Relaxed structures from a DFT study of (2,4-dimethylpentadienyl)(ethylcyclopentadienyl)ruthenium adsorbed on bare RuAl(110)

They can include metastable forms and reference structures, such as a clean host or a free molecule. Learned potentials proposed many of the starting structures, and made any amorphous part.

A slab (Al32C14H20Ru33), relaxed in r2SCAN+rVV10 with the first 32 atoms held:
99
Lattice="11.9071 0 0 -5.9535 8.4196 0 0 0 30" pbc="T T F"
Al 1.488 0 5
Al 4.465 0 5
Al 7.442 0 5
Al 10.419 0 5
Ru 0 2.105 5
Ru 2.977 2.105 5
Ru 5.954 2.105 5
Ru 8.93 2.105 5
Al -1.488 4.21 5
Al 1.488 4.21 5
Al 4.465 4.21 5
Al 7.442 4.21 5
Ru -2.977 6.315 5
Ru 0 6.315 5
Ru 2.977 6.315 5
Ru 5.954 6.315 5
Ru 0 0 7.105
Ru 2.977 0 7.105
Ru 5.954 0 7.105
Ru 8.93 0 7.105
Al -1.488 2.105 7.105
Al 1.488 2.105 7.105
Al 4.465 2.105 7.105
Al 7.442 2.105 7.105
Ru -2.977 4.21 7.105
Ru 0 4.21 7.105
Ru 2.977 4.21 7.105
Ru 5.954 4.21 7.105
Al -4.465 6.315 7.105
Al -1.488 6.315 7.105
Al 1.488 6.315 7.105
Al 4.465 6.315 7.105
Al 1.512 0.009 9.194
Al 7.418 0.002 9.232
Al 10.394 0.015 9.202
Ru 0.003 2.093 9.182
Ru 2.996 2.097 9.191
Ru 5.945 2.11 9.222
Ru 8.91 2.1 9.193
Al -1.501 4.185 9.206
Al 1.504 4.185 9.206
Al 4.495 4.224 9.218
Al 7.418 4.22 9.244
Ru -2.975 6.307 9.17
Ru 0.003 6.303 9.168
Ru 2.966 6.314 9.158
Ru 5.958 6.342 9.186
Al -1.471 8.413 9.23
Al -1.458 6.235 11.183
Al 1.47 6.225 11.195
Al -4.466 6.342 11.233
Al 4.443 6.428 11.189
Ru 0.018 0.063 11.251
Al 1.567 2.096 11.286
Al 4.486 2.096 11.302
Al 7.405 2.138 11.259
Al 10.366 2.073 11.277
Ru 0.01 4.141 11.274
Ru -2.972 4.215 11.322
Ru 3.031 4.232 11.279
Ru -2.902 8.378 11.352
Ru 2.873 8.403 11.36
Ru 5.879 4.285 11.611
Ru -0.001 8.401 11.61
H -2.648 7.948 13.089
H 2.594 7.923 13.099
C -1.462 8.015 13.177
C 1.416 7.984 13.206
Ru 6.019 2.217 13.427
H -2.703 4.565 13.355
C 6.505 5.237 13.441
H 6.857 6.274 13.496
C 5.106 4.923 13.625
H 4.324 5.679 13.642
H -1.278 7.019 13.608
H 1.234 6.975 13.615
C 4.692 0.625 14.25
C 7.253 4.225 14.209
C 7.183 0.569 14.303
H 2.734 1.529 14.349
C 8.735 4.264 14.333
H 9.247 1.148 14.488
H 9.141 3.283 14.57
C 5.033 3.814 14.579
C 5.923 0.701 14.95
C 3.444 1.016 15.003
C 8.42 0.829 15.126
H 4.112 3.549 15.077
C 6.35 3.56 15.078
H -3.098 6.282 15.137
H 2.94 0.117 15.377
C -2.714 5.289 15.373
H -1.624 5.343 15.407
H 2.784 8.317 15.611
H 8.262 1.574 15.906
H 3.664 1.653 15.86
H 5.905 1.063 15.975
H 6.616 3.039 15.987
H -3.077 5.013 16.366

A slab (Al32C14H20Ru33), relaxed in r2SCAN+rVV10 with the first 32 atoms held:
99
Lattice="11.9071 0 0 -5.9535 8.4196 0 0 0 30" pbc="T T F"
Al 1.488 0 5
Al 4.465 0 5
Al 7.442 0 5
Al 10.419 0 5
Ru 0 2.105 5
Ru 2.977 2.105 5
Ru 5.954 2.105 5
Ru 8.93 2.105 5
Al -1.488 4.21 5
Al 1.488 4.21 5
Al 4.465 4.21 5
Al 7.442 4.21 5
Ru -2.977 6.315 5
Ru 0 6.315 5
Ru 2.977 6.315 5
Ru 5.954 6.315 5
Ru 0 0 7.105
Ru 2.977 0 7.105
Ru 5.954 0 7.105
Ru 8.93 0 7.105
Al -1.488 2.105 7.105
Al 1.488 2.105 7.105
Al 4.465 2.105 7.105
Al 7.442 2.105 7.105
Ru -2.977 4.21 7.105
Ru 0 4.21 7.105
Ru 2.977 4.21 7.105
Ru 5.954 4.21 7.105
Al -4.465 6.315 7.105
Al -1.488 6.315 7.105
Al 1.488 6.315 7.105
Al 4.465 6.315 7.105
Al 1.487 0.001 9.187
Al 4.466 0.003 9.187
Al 7.441 0.001 9.185
Ru -0.004 2.109 9.19
Ru 2.975 2.111 9.191
Ru 5.956 2.114 9.191
Ru 8.935 2.108 9.189
Al -1.489 4.21 9.187
Al 1.497 4.209 9.206
Al 4.464 4.21 9.23
Al 7.436 4.21 9.204
Ru -2.973 6.312 9.191
Ru -0.003 6.31 9.194
Ru 2.97 6.308 9.188
Ru 5.958 6.308 9.187
Al 4.467 8.416 9.186
Al 4.463 6.326 11.23
Ru 0 0.009 11.292
Ru 8.929 0.009 11.279
Al -1.489 2.106 11.294
Al 1.485 2.111 11.268
Al 4.468 2.092 11.26
Al 7.445 2.106 11.267
Ru -2.963 4.214 11.282
Ru -0.014 4.214 11.281
Al -4.466 6.317 11.272
Al -1.489 6.322 11.299
Al 1.492 6.315 11.284
Ru -2.982 8.415 11.284
Ru 0.003 8.413 11.281
Ru 2.975 4.206 11.37
Ru 5.963 4.208 11.367
H 3.6 4.629 13.23
H 5.325 4.681 13.198
C 3.049 4.109 14.043
C 5.948 4.244 14.009
H 1.835 1.265 14.16
H 7.491 1.562 14.197
H 2.059 4.505 14.236
H 6.887 4.755 14.184
H 4.864 7.126 14.245
C 3.295 2.779 14.495
C 5.854 2.907 14.49
H 11.659 0.212 14.608
C 4.606 2.225 14.613
C 2.152 1.93 14.975
C 7.082 2.2 14.992
C 5.098 7.836 15.042
H 4.654 1.234 15.055
H 1.292 2.545 15.245
H 7.859 2.916 15.263
H 4.158 8.285 15.372
Ru 4.517 4.148 15.662
H 2.433 1.308 15.826
H 6.813 6.801 15.838
H 6.861 1.565 15.852
C 5.832 7.142 16.183
H 2.951 6.489 16.446
C 5.097 5.974 16.764
C 3.685 5.808 16.851
H 6.027 7.864 16.987
C 5.69 4.817 17.376
C 3.4 4.571 17.507
H 6.752 4.643 17.476
H 2.417 4.179 17.719
C 4.646 3.955 17.838
H 4.776 3.022 18.363

The free adsorbate (C14H20Ru), relaxed in r2SCAN+rVV10:
35
C14H20Ru
Ru -0.556 -0.167 -0.403
C 0.046 1.762 -1.269
C 0.696 1.593 0.003
C 2.169 1.642 0.247
C 2.691 3.08 0.313
C -0.335 1.527 0.995
C -1.599 1.649 0.344
C -1.356 1.794 -1.053
H 0.543 1.85 -2.223
H 2.398 1.123 1.182
H 2.689 1.101 -0.549
H 2.202 3.632 1.118
H 2.489 3.608 -0.62
H 3.768 3.1 0.49
H -0.174 1.431 2.059
H -2.567 1.637 0.821
H -2.11 1.882 -1.821
C 0.8 -1.552 -1.363
C 0.658 -1.898 0.015
C 1.853 -1.921 0.929
C -0.629 -2.095 0.601
C -1.886 -1.818 -0.017
C -3.104 -1.749 0.866
C -1.967 -1.477 -1.4
H 1.788 -1.189 -1.64
H 0.326 -2.125 -2.146
H 2.633 -1.257 0.555
H 2.277 -2.929 0.965
H 1.599 -1.623 1.948
H -0.647 -2.248 1.677
H -2.853 -1.48 1.893
H -3.611 -2.719 0.882
H -3.814 -1.019 0.477
H -1.5 -2.085 -2.162
H -2.921 -1.059 -1.713

A slab (Al32C14H20Ru33), relaxed in rev-vdW-DF2 with the first 32 atoms held:
99
Lattice="11.9714 0 0 -5.9857 8.465 0 0 0 30.162" pbc="T T F"
Al 1.496 0 5.027
Al 4.489 0 5.027
Al 7.482 0 5.027
Al 10.475 0 5.027
Ru 0 2.116 5.027
Ru 2.993 2.116 5.027
Ru 5.986 2.116 5.027
Ru 8.978 2.116 5.027
Al -1.496 4.233 5.027
Al 1.496 4.233 5.027
Al 4.489 4.233 5.027
Al 7.482 4.233 5.027
Ru -2.993 6.349 5.027
Ru 0 6.349 5.027
Ru 2.993 6.349 5.027
Ru 5.986 6.349 5.027
Ru 0 0 7.143
Ru 2.993 0 7.143
Ru 5.986 0 7.143
Ru 8.978 0 7.143
Al -1.496 2.116 7.143
Al 1.496 2.116 7.143
Al 4.489 2.116 7.143
Al 7.482 2.116 7.143
Ru -2.993 4.233 7.143
Ru 0 4.233 7.143
Ru 2.993 4.233 7.143
Ru 5.986 4.233 7.143
Al -4.489 6.349 7.143
Al -1.496 6.349 7.143
Al 1.496 6.349 7.143
Al 4.489 6.349 7.143
Al 1.525 0.008 9.24
Al 10.445 0.013 9.25
Ru 0.003 2.101 9.229
Ru 3.011 2.108 9.239
Ru 8.959 2.109 9.242
Al -1.51 4.205 9.243
Al 1.51 4.205 9.244
Ru -2.989 6.342 9.214
Ru 0.002 6.339 9.212
Ru 2.981 6.347 9.204
Ru 5.99 6.376 9.233
Al 7.453 0.004 9.281
Ru 5.977 2.124 9.278
Al 4.523 4.247 9.265
Al 7.456 4.242 9.288
Al -1.474 8.462 9.279
Ru 0.019 0.059 11.294
Al 7.458 2.16 11.339
Ru 0.007 4.158 11.314
Ru 3.032 4.257 11.317
Al -1.459 6.272 11.253
Al 1.466 6.26 11.264
Al -4.484 6.377 11.3
Al 4.466 6.46 11.265
Al 1.574 2.102 11.371
Al 4.501 2.121 11.384
Al 10.42 2.076 11.361
Ru -2.98 4.244 11.356
Ru -2.912 8.425 11.398
Ru 2.881 8.447 11.405
Ru 5.984 -0.001 11.674
Ru 5.91 4.315 11.668
H -2.66 8 13.151
H 2.601 7.976 13.163
C -1.468 8.074 13.244
C 1.417 8.037 13.275
Ru 6.053 2.239 13.497
H -2.728 4.508 13.457
C 6.555 5.244 13.515
H 6.926 6.282 13.574
C 5.144 4.961 13.681
H 4.376 5.743 13.702
H 1.227 7.017 13.676
H -1.273 7.069 13.671
C 4.714 0.637 14.321
C 7.277 4.216 14.299
C 7.216 0.572 14.38
H 2.733 1.52 14.417
C 8.762 4.254 14.449
H 9.294 1.144 14.585
C 5.036 3.845 14.632
H 9.166 3.274 14.728
C 5.95 0.712 15.023
C 3.462 1.024 15.079
H 4.094 3.588 15.111
C 8.452 0.818 15.216
C 6.343 3.575 15.165
H -3.147 6.309 15.196
H 2.969 0.117 15.474
C -2.759 5.315 15.463
H -1.66 5.374 15.503
H 2.78 8.337 15.697
H 3.677 1.683 15.931
H 8.29 1.559 16.011
H 5.931 1.064 16.06
H 6.583 3.062 16.096
H -3.128 5.067 16.471

A slab (Al32C14H20Ru33), relaxed in vdW-DF2 with the first 32 atoms held:
99
Lattice="12.2309 0 0 -6.1155 8.6486 0 0 0 30.816" pbc="T T F"
Al 1.528 0 5.136
Al 4.586 0 5.136
Al 7.644 0 5.136
Al 10.702 0 5.136
Ru 0 2.162 5.136
Ru 3.058 2.162 5.136
Ru 6.116 2.162 5.136
Ru 9.173 2.162 5.136
Al -1.529 4.324 5.136
Al 1.529 4.324 5.136
Al 4.586 4.324 5.136
Al 7.644 4.324 5.136
Ru -3.058 6.487 5.136
Ru 0 6.487 5.136
Ru 3.058 6.487 5.136
Ru 6.116 6.487 5.136
Ru 0 0 7.298
Ru 3.058 0 7.298
Ru 6.116 0 7.298
Ru 9.173 0 7.298
Al -1.528 2.162 7.298
Al 1.529 2.162 7.298
Al 4.586 2.162 7.298
Al 7.644 2.162 7.298
Ru -3.058 4.324 7.298
Ru 0 4.324 7.298
Ru 3.058 4.324 7.298
Ru 6.116 4.324 7.298
Al -4.586 6.487 7.298
Al -1.528 6.487 7.298
Al 1.529 6.487 7.298
Al 4.586 6.487 7.298
Al 1.567 0.011 9.445
Ru 0 2.141 9.423
Ru 3.086 2.155 9.442
Ru 9.144 2.155 9.444
Al -1.537 4.292 9.443
Al 1.538 4.294 9.443
Ru -3.051 6.479 9.398
Ru 0.002 6.492 9.413
Ru 3.05 6.481 9.395
Ru 6.116 6.508 9.43
Al 7.622 0.003 9.482
Al 10.662 0.014 9.451
Ru 6.111 2.168 9.497
Al 4.626 4.335 9.47
Al 7.611 4.334 9.475
Al -1.51 8.647 9.48
Ru 0.007 0.067 11.536
Al -1.497 6.374 11.475
Al 1.508 6.371 11.481
Al -4.572 6.546 11.499
Al 4.558 6.597 11.493
Al 1.614 2.141 11.613
Al 10.633 2.137 11.609
Al 7.581 2.203 11.626
Ru 0.006 4.236 11.568
Ru 3.106 4.339 11.555
Ru 9.149 4.337 11.568
Ru -2.964 8.615 11.626
Ru 2.946 8.634 11.63
Al 4.64 2.179 11.652
Ru 6.069 4.449 12.043
Ru -0.009 8.593 12.033
H -2.598 8.189 13.529
H 2.527 8.153 13.552
C -1.476 8.231 13.713
C 1.411 8.196 13.745
Ru 6.159 2.265 13.867
H 7.014 6.481 13.936
C 6.662 5.464 14.06
H 4.452 5.82 14.089
H -1.257 7.23 14.103
H 1.177 7.187 14.108
H -2.814 4.865 14.188
C 5.269 5.118 14.176
C 4.835 0.623 14.782
C 7.341 0.564 14.835
H 2.846 1.506 14.853
C 7.42 4.526 14.888
H 9.39 1.273 14.983
C 5.177 3.973 15.081
C 8.903 4.609 15.127
H 9.294 3.639 15.439
C 6.077 0.735 15.473
C 3.57 1.04 15.528
H 4.248 3.67 15.539
C 8.601 0.886 15.633
C 6.494 3.722 15.601
H -3.366 6.651 15.923
H 3.083 0.157 15.96
H 2.874 8.616 16.095
C -2.973 5.672 16.202
H 3.781 1.732 16.345
H -1.888 5.758 16.31
H 8.42 1.608 16.43
H 6.061 1.132 16.485
H 6.74 3.143 16.477
H -3.397 5.401 17.171
